Relaxed structures: P4/mmm BaNb4O6(100) on Pnma IrSi(101)

3 cells of BaNb4O6(100) on 4 of IrSi(101), with [001] along [10-1]; the film is strained by +3.6% and +1.8% in the plane and −1.1% along its normal. The learned potential PET-MAD placed the film on the substrate, for up to three pairs of terminations. DFT then relaxed up to 6 Å on each side of the interface, with the rest of the substrate held and the rest of the film rigid, and the same atoms of each slab alone.

The interface (9 Ba, 48 Ir, 36 Nb, 54 O and 48 Si atoms), relaxed in r2SCAN+rVV10:
195
Lattice="0 8.3399 0 -12.9905 0 0 0 0 38.4" pbc="T T F"
Si -12.187 4.07 7.478
Si -8.939 4.07 7.478
Si -5.692 4.07 7.478
Si -2.444 4.07 7.478
Si -12.184 0.392 7.909
Si -8.936 0.392 7.909
Si -5.689 0.392 7.909
Si -2.441 0.392 7.909
Ir -10.56 2.258 8.074
Ir -7.312 2.258 8.074
Ir -4.065 2.258 8.074
Ir -0.817 2.258 8.074
Ir -12.183 6.362 8.214
Ir -8.935 6.362 8.214
Ir -5.688 6.362 8.214
Ir -2.44 6.362 8.214
Ir -12.183 4.035 9.849
Ir -8.935 4.035 9.849
Ir -5.687 4.035 9.849
Ir -2.44 4.035 9.849
Ir -10.559 8.289 9.769
Ir -7.312 8.289 9.769
Ir -4.064 8.289 9.769
Ir -0.816 8.289 9.769
Si -10.558 5.847 9.912
Si -7.31 5.847 9.912
Si -4.062 5.847 9.912
Si -0.815 5.847 9.912
Si -10.555 2.252 10.495
Si -7.308 2.252 10.495
Si -4.06 2.252 10.495
Si -0.812 2.252 10.495
Si -12.182 0.346 11.491
Si -8.934 0.346 11.491
Si -5.686 0.346 11.491
Si -2.439 0.346 11.491
Si -12.176 5.109 12.012
Si -8.929 5.109 12.012
Si -5.681 5.109 12.012
Si -2.434 5.109 12.012
Ir -12.179 2.663 12.242
Ir -8.931 2.663 12.242
Ir -5.683 2.663 12.242
Ir -2.436 2.663 12.242
Ir -10.555 6.856 12.191
Ir -7.307 6.856 12.191
Ir -4.059 6.856 12.191
Ir -0.812 6.856 12.191
Ir -12.006 0.43 13.919
Ir -2.544 0.37 13.88
Ir -4.233 4.584 13.878
Ir -0.777 4.602 13.853
Ir -8.877 0.398 13.995
Ir -5.782 0.417 13.96
Si -0.8 2.056 14.019
Ir -10.347 4.636 13.953
Ir -7.355 4.635 14.003
Si -4.097 2.164 14.09
Si -10.466 2.215 14.191
Si -7.35 2.228 14.206
Si -4.194 6.891 14.552
Si -0.816 6.974 14.618
Si -10.411 6.942 14.691
Si -7.307 6.945 14.721
Si -2.477 5.006 15.432
Si -12.118 5.002 15.494
Si -5.705 4.963 15.741
Si -8.912 5.045 15.918
Si -2.48 1.353 16.071
Si -12.215 1.522 16.089
Si -5.623 1.473 16.142
Ir -0.961 3.131 16.151
Ir -3.982 3.168 16.3
Ir -12.122 7.343 16.278
Ir -2.637 7.298 16.271
Si -8.896 1.391 16.43
Ir -10.442 3.246 16.392
Ir -7.345 3.216 16.522
Ir -5.593 7.276 16.451
Ir -8.765 7.347 16.609
Si -0.888 6.867 17.823
Ir -1.011 0.879 17.938
Ir -10.842 0.964 17.941
Ir -12.409 4.961 17.876
Ir -2.346 4.961 17.954
Ir -6.923 0.807 18.084
Ir -3.972 0.907 18.055
Ir -5.366 4.986 18.171
Si -3.78 6.853 18.313
Si -7.236 6.757 18.43
Si -0.856 3.171 18.509
Ir -9.495 5.215 18.511
Si -11.268 7.064 18.602
Si -6.645 3.07 18.803
Si -10.95 3.199 18.796
Si -3.807 3.15 18.829
Nb -9.292 7.329 20.43
Nb -5.133 7.384 20.444
Nb -11.585 0.868 20.503
Nb -2.836 0.926 20.475
O -11.335 3.104 20.497
O -7.15 3.11 20.465
O -3.293 3.114 20.515
Nb -7.175 5.29 20.535
Nb -3.153 5.323 20.526
Nb -0.669 7.265 20.512
Nb -7.277 0.969 20.582
O -9.324 5.172 20.637
Nb -11.548 5.326 20.566
O -9.339 1.03 20.785
O -5.133 0.984 20.931
O -0.673 1 20.856
O -0.597 5.217 20.859
O -5.113 5.297 21.041
Nb -2.918 7.295 22.548
O -11.496 1.059 22.618
O -2.879 1.058 22.586
Ba -9.415 3.095 22.588
Ba -5.064 3.064 22.636
Ba -0.731 3.157 22.576
O -11.47 5.161 22.643
O -7.277 5.154 22.632
O -2.85 5.178 22.61
Nb -11.52 7.286 22.584
O -9.371 7.254 22.554
Nb -7.228 7.271 22.594
O -5.061 7.326 22.599
O -0.712 7.27 22.612
O -7.248 1.062 22.679
Nb -11.547 0.986 24.66
Nb -7.224 0.991 24.688
Nb -2.877 0.986 24.663
O -9.384 1.061 24.674
O -5.043 1.069 24.677
O -0.721 1.062 24.655
O -11.548 3.111 24.675
O -7.223 3.115 24.707
O -2.884 3.115 24.664
Nb -11.545 5.238 24.68
O -9.378 5.166 24.683
Nb -7.219 5.233 24.669
O -5.049 5.168 24.664
Nb -2.889 5.244 24.656
O -0.713 5.157 24.664
Nb -9.369 7.282 24.667
Nb -5.046 7.292 24.66
Nb -0.711 7.279 24.658
O -11.547 1.071 26.722
O -7.217 1.071 26.722
O -2.887 1.071 26.722
Ba -9.376 3.114 26.698
Ba -5.046 3.114 26.698
Ba -0.716 3.114 26.698
O -11.545 5.16 26.723
O -7.214 5.16 26.723
O -2.884 5.16 26.723
Nb -11.538 7.285 26.693
O -9.378 7.287 26.725
Nb -7.208 7.285 26.693
O -5.048 7.287 26.725
Nb -2.878 7.285 26.693
O -0.718 7.287 26.725
Nb -11.541 0.957 28.838
Nb -7.211 0.957 28.838
Nb -2.881 0.957 28.838
O -9.38 1.068 28.776
O -5.05 1.068 28.776
O -0.72 1.068 28.776
O -9.378 5.167 28.776
O -5.048 5.167 28.776
O -0.718 5.167 28.776
Nb -11.538 5.276 28.841
Nb -7.208 5.276 28.841
Nb -2.877 5.276 28.841
O -11.539 3.115 28.894
O -7.209 3.115 28.894
O -2.879 3.115 28.894
Nb -9.386 7.285 28.887
Nb -5.056 7.285 28.887
Nb -0.726 7.285 28.887
Ba -9.376 3.112 30.662
Ba -5.045 3.112 30.662
Ba -0.715 3.112 30.662
O -11.552 1.034 30.836
O -7.222 1.034 30.836
O -2.892 1.034 30.836
O -11.544 5.202 30.829
O -7.214 5.202 30.829
O -2.883 5.202 30.829
Nb -11.538 7.294 30.779
Nb -7.207 7.294 30.779
Nb -2.877 7.294 30.779
O -9.385 7.286 30.916
O -5.054 7.286 30.916
O -0.724 7.286 30.916

The strained slab of P4/mmm BaNb4O6(100) alone (9 Ba, 36 Nb and 54 O atoms), relaxed in r2SCAN+rVV10:
99
Lattice="0 8.3399 0 -12.9905 0 0 0 0 24" pbc="T T F"
O -9.464 1.036 6.805
O -5.133 1.034 6.803
O -0.802 1.035 6.805
O -9.467 5.226 6.805
O -5.136 5.224 6.805
O -0.806 5.224 6.806
Nb -11.632 1.031 7.014
Nb -7.303 1.031 7.015
Nb -2.972 1.03 7.014
Nb -11.631 5.23 7.014
Nb -7.3 5.229 7.015
Nb -2.97 5.229 7.015
Nb -9.462 7.3 7.009
Nb -5.139 7.299 7.01
Nb -0.809 7.299 7.009
O -11.63 3.13 7.108
O -7.3 3.13 7.108
O -2.969 3.13 7.108
Ba -9.465 3.131 8.943
Ba -5.136 3.13 8.942
Ba -0.806 3.13 8.943
Nb -11.63 7.3 8.923
Nb -7.3 7.3 8.923
Nb -2.97 7.3 8.923
O -11.631 1.071 8.987
O -7.3 1.072 8.987
O -2.971 1.071 8.987
O -11.631 5.19 8.987
O -7.301 5.189 8.987
O -2.972 5.189 8.987
O -9.465 7.3 8.988
O -5.136 7.3 8.988
O -0.805 7.3 8.988
O -9.466 1.076 11.04
O -5.136 1.076 11.04
O -0.806 1.076 11.039
O -9.466 5.183 11.039
O -5.136 5.183 11.04
O -0.805 5.183 11.039
Nb -11.63 0.998 11.095
Nb -7.3 0.998 11.096
Nb -2.97 0.998 11.095
O -11.63 3.129 11.101
O -7.3 3.129 11.101
O -2.969 3.129 11.101
Nb -11.63 5.262 11.097
Nb -7.3 5.262 11.097
Nb -2.97 5.262 11.097
Nb -9.467 7.299 11.105
Nb -5.136 7.3 11.105
Nb -0.806 7.3 11.105
O -11.635 1.084 13.135
O -7.305 1.084 13.135
O -2.975 1.084 13.135
Ba -9.465 3.127 13.111
Ba -5.135 3.127 13.111
Ba -0.804 3.127 13.111
O -11.633 5.173 13.136
O -7.303 5.173 13.136
O -2.973 5.173 13.136
Nb -11.626 7.298 13.106
O -9.466 7.3 13.138
Nb -7.296 7.298 13.106
O -5.136 7.3 13.138
Nb -2.966 7.298 13.106
O -0.806 7.3 13.138
O -9.469 1.081 15.189
O -5.139 1.081 15.189
O -0.809 1.081 15.189
O -9.466 5.18 15.189
O -5.136 5.18 15.189
O -0.806 5.18 15.189
Nb -11.63 0.97 15.251
Nb -7.3 0.97 15.251
Nb -2.969 0.97 15.251
O -11.628 3.128 15.307
O -7.298 3.128 15.307
O -2.967 3.128 15.307
Nb -11.626 5.289 15.254
Nb -7.296 5.289 15.254
Nb -2.966 5.289 15.254
Nb -9.474 7.298 15.3
Nb -5.144 7.298 15.3
Nb -0.814 7.298 15.3
Ba -9.464 3.126 17.075
Ba -5.134 3.126 17.075
Ba -0.804 3.126 17.075
O -11.641 1.047 17.249
O -7.311 1.047 17.249
O -2.98 1.047 17.249
O -11.632 5.215 17.242
O -7.302 5.215 17.242
O -2.972 5.215 17.242
Nb -11.626 7.307 17.192
Nb -7.296 7.307 17.192
Nb -2.966 7.307 17.192
O -9.473 7.3 17.329
O -5.143 7.3 17.329
O -0.812 7.3 17.329

The interface (9 Ba, 48 Ir, 36 Nb, 54 O and 48 Si atoms), relaxed in r2SCAN+rVV10:
195
Lattice="0 8.3399 0 -12.9905 0 0 0 0 38.4" pbc="T T F"
Si -12.187 4.07 7.184
Si -8.939 4.07 7.184
Si -5.692 4.07 7.184
Si -2.444 4.07 7.184
Si -12.184 0.392 7.615
Si -8.936 0.392 7.615
Si -5.689 0.392 7.615
Si -2.441 0.392 7.615
Ir -10.56 2.258 7.78
Ir -7.312 2.258 7.78
Ir -4.065 2.258 7.78
Ir -0.817 2.258 7.78
Ir -12.183 6.362 7.92
Ir -8.935 6.362 7.92
Ir -5.688 6.362 7.92
Ir -2.44 6.362 7.92
Ir -10.559 8.289 9.474
Ir -7.312 8.289 9.474
Ir -4.064 8.289 9.474
Ir -0.816 8.289 9.474
Ir -12.183 4.035 9.554
Ir -8.935 4.035 9.554
Ir -5.687 4.035 9.554
Ir -2.44 4.035 9.554
Si -10.558 5.847 9.618
Si -7.31 5.847 9.618
Si -4.062 5.847 9.618
Si -0.815 5.847 9.618
Si -10.555 2.252 10.201
Si -7.308 2.252 10.201
Si -4.06 2.252 10.201
Si -0.812 2.252 10.201
Si -12.182 0.346 11.197
Si -8.934 0.346 11.197
Si -5.686 0.346 11.197
Si -2.439 0.346 11.197
Si -12.176 5.109 11.718
Si -8.929 5.109 11.718
Si -5.681 5.109 11.718
Si -2.434 5.109 11.718
Ir -12.179 2.663 11.947
Ir -8.931 2.663 11.947
Ir -5.683 2.663 11.947
Ir -2.436 2.663 11.947
Ir -10.555 6.856 11.897
Ir -7.307 6.856 11.897
Ir -4.059 6.856 11.897
Ir -0.812 6.856 11.897
Ir -9.018 0.388 13.62
Ir -5.716 0.38 13.603
Ir -10.63 4.633 13.63
Ir -7.37 4.59 13.556
Ir -4.006 4.587 13.57
Ir -12.166 0.427 13.698
Ir -2.292 0.444 13.675
Si -7.336 2.13 13.749
Ir -0.714 4.639 13.719
Si -4.037 2.1 13.771
Si -10.576 2.21 13.876
Si -0.741 2.233 13.956
Si -7.32 6.9 14.272
Si -4.052 6.912 14.28
Si -10.572 6.94 14.356
Si -0.773 6.974 14.47
Si -5.696 5.004 15.217
Si -8.945 5.036 15.304
Si -2.432 4.979 15.329
Si -12.128 5.02 15.485
Si -8.893 1.372 15.833
Si -5.741 1.384 15.807
Si -2.48 1.477 15.914
Ir -7.381 3.179 15.928
Ir -4.192 3.15 15.931
Ir -5.712 7.289 15.999
Si -12.12 1.469 16.123
Ir -10.388 3.2 16.067
Ir -8.846 7.325 16.062
Ir -2.597 7.332 16.083
Ir -12.044 7.411 16.223
Ir -0.729 3.258 16.254
Ir -1.017 0.823 17.675
Ir -7.182 0.914 17.722
Ir -4.303 0.898 17.731
Ir -5.739 5.003 17.713
Ir -2.685 4.987 17.715
Si -0.839 6.655 17.727
Ir -10.245 0.972 17.79
Ir -8.762 5.018 17.805
Ir -11.647 5.086 17.823
Si -7.248 6.892 17.904
Si -4.174 6.877 17.897
Si -10.319 6.965 18.004
Si -7.254 3.195 18.286
Si -4.283 3.183 18.284
Si -1.612 2.972 18.605
Si -10.256 3.236 18.693
Nb -5.741 0.821 20.143
O -1.386 2.981 20.318
Nb -10.115 0.818 20.465
Nb -1.43 0.752 20.538
O -10.173 3.053 20.455
O -12.272 0.805 20.573
O -7.979 0.845 20.641
O -3.581 0.822 20.637
O -5.779 2.734 20.715
O -1.446 7.123 20.729
O -5.786 7.283 20.731
Ba -12.32 5.249 20.795
O -10.117 7.227 20.765
Ba -7.937 5.257 20.919
Ba -3.612 5.267 20.887
Nb -12.299 0.942 22.562
Nb -3.522 0.945 22.595
Nb -8.022 0.964 22.588
Nb -5.78 2.931 22.647
Nb -1.441 2.943 22.59
Nb -10.121 2.96 22.607
O -3.592 3.048 22.623
O -12.279 3.051 22.604
O -7.962 3.066 22.649
O -10.107 5.127 22.694
O -5.771 5.089 22.691
O -1.461 5.097 22.662
Nb -5.783 7.335 22.714
Nb -1.441 7.26 22.722
O -12.273 7.173 22.771
O -7.945 7.202 22.775
O -3.619 7.191 22.771
Nb -10.112 7.261 22.761
O -12.275 0.976 24.735
Nb -10.116 0.992 24.734
Nb -1.443 0.985 24.736
O -10.125 3.078 24.713
O -1.436 3.07 24.698
O -7.949 0.976 24.751
Nb -5.777 0.969 24.753
O -3.609 0.972 24.75
O -5.777 3.081 24.756
Ba -12.28 5.083 24.754
Ba -7.928 5.097 24.774
Ba -3.616 5.097 24.757
O -10.113 7.177 24.798
O -5.783 7.182 24.775
O -1.448 7.181 24.795
Nb -12.283 0.956 26.79
Nb -7.953 0.956 26.79
Nb -3.623 0.956 26.79
Nb -10.104 3.017 26.796
Nb -5.774 3.017 26.796
Nb -1.444 3.017 26.796
O -12.271 3.08 26.82
O -7.941 3.08 26.82
O -3.611 3.08 26.82
O -10.101 5.129 26.785
O -5.77 5.129 26.785
O -1.44 5.129 26.785
O -12.271 7.176 26.822
Nb -10.103 7.238 26.797
O -7.941 7.176 26.822
Nb -5.773 7.238 26.797
O -3.611 7.176 26.822
Nb -1.443 7.238 26.797
O -12.272 0.957 28.88
O -7.942 0.957 28.88
O -3.612 0.957 28.88
O -10.111 3.079 28.902
O -5.781 3.079 28.902
O -1.451 3.079 28.902
O -10.109 7.183 28.897
O -5.778 7.183 28.897
O -1.448 7.183 28.897
Nb -10.105 0.963 28.974
Nb -5.775 0.963 28.974
Nb -1.445 0.963 28.974
Ba -12.277 5.128 28.975
Ba -7.947 5.128 28.975
Ba -3.616 5.128 28.975
O -10.114 5.141 30.776
O -5.784 5.141 30.776
O -1.454 5.141 30.776
Nb -12.276 0.968 30.876
Nb -7.946 0.968 30.876
Nb -3.616 0.968 30.876
Nb -10.117 2.991 30.881
Nb -5.787 2.991 30.881
Nb -1.457 2.991 30.881
Nb -10.11 7.266 30.875
Nb -5.78 7.266 30.875
Nb -1.45 7.266 30.875
O -12.271 3 31.205
O -7.941 3 31.205
O -3.61 3 31.205
O -12.275 7.271 31.185
O -7.945 7.271 31.185
O -3.615 7.271 31.185

The strained slab of P4/mmm BaNb4O6(100) alone (9 Ba, 36 Nb and 54 O atoms), relaxed in r2SCAN+rVV10:
99
Lattice="0 8.3399 0 -12.9905 0 0 0 0 24" pbc="T T F"
O -12.22 1.045 6.716
O -7.89 1.045 6.716
O -3.56 1.044 6.716
O -10.053 3.166 6.777
O -5.724 3.167 6.777
O -1.393 3.166 6.777
O -10.054 7.263 6.779
O -5.723 7.264 6.779
O -1.394 7.264 6.779
Nb -10.052 1.046 6.856
Nb -5.722 1.047 6.856
Nb -1.392 1.047 6.856
Ba -12.217 5.215 6.941
Ba -7.887 5.214 6.941
Ba -3.557 5.214 6.941
Nb -12.22 1.043 8.734
Nb -7.89 1.043 8.734
Nb -3.56 1.043 8.734
Nb -10.052 3.071 8.74
Nb -5.722 3.07 8.74
Nb -1.392 3.07 8.74
O -10.052 5.214 8.728
O -5.722 5.214 8.728
O -1.391 5.214 8.728
Nb -10.052 7.355 8.741
Nb -5.722 7.355 8.741
Nb -1.392 7.355 8.741
O -12.218 3.174 8.843
O -7.888 3.174 8.843
O -3.558 3.174 8.843
O -12.218 7.253 8.842
O -7.888 7.253 8.842
O -3.558 7.253 8.842
O -12.218 1.043 10.869
Nb -10.052 1.042 10.902
O -7.888 1.042 10.869
Nb -5.722 1.042 10.902
O -3.557 1.043 10.869
Nb -1.392 1.042 10.902
O -10.054 3.167 10.884
O -5.724 3.167 10.884
O -1.394 3.167 10.884
Ba -12.214 5.213 10.896
Ba -7.884 5.214 10.896
Ba -3.554 5.214 10.896
O -10.054 7.257 10.884
O -5.724 7.257 10.884
O -1.394 7.257 10.884
Nb -12.226 1.042 12.91
Nb -7.896 1.042 12.91
Nb -3.566 1.042 12.91
Nb -10.048 3.103 12.915
Nb -5.718 3.103 12.915
Nb -1.387 3.103 12.915
O -12.215 3.166 12.94
O -7.885 3.166 12.94
O -3.554 3.166 12.94
O -10.044 5.214 12.905
O -5.714 5.214 12.905
O -1.384 5.214 12.905
O -12.214 7.262 12.941
Nb -10.046 7.324 12.917
O -7.884 7.262 12.941
Nb -5.716 7.324 12.917
O -3.554 7.262 12.941
Nb -1.386 7.324 12.917
O -12.215 1.042 15
O -7.885 1.042 15
O -3.555 1.042 15
O -10.054 3.165 15.022
O -5.724 3.165 15.022
O -1.394 3.165 15.022
O -10.052 7.269 15.016
O -5.722 7.269 15.016
O -1.392 7.269 15.016
Nb -10.049 1.048 15.094
Nb -5.719 1.048 15.094
Nb -1.388 1.048 15.094
Ba -12.22 5.214 15.095
Ba -7.89 5.214 15.095
Ba -3.56 5.214 15.095
O -10.057 5.227 16.895
O -5.727 5.227 16.895
O -1.397 5.227 16.895
Nb -12.22 1.054 16.995
Nb -7.889 1.054 16.995
Nb -3.559 1.054 16.995
Nb -10.061 3.077 17.001
Nb -5.73 3.077 17.001
Nb -1.4 3.077 17.001
Nb -10.053 7.352 16.995
Nb -5.723 7.352 16.995
Nb -1.393 7.352 16.995
O -12.214 3.086 17.325
O -7.884 3.086 17.325
O -3.554 3.086 17.325
O -12.219 7.356 17.305
O -7.888 7.356 17.305
O -3.558 7.356 17.305
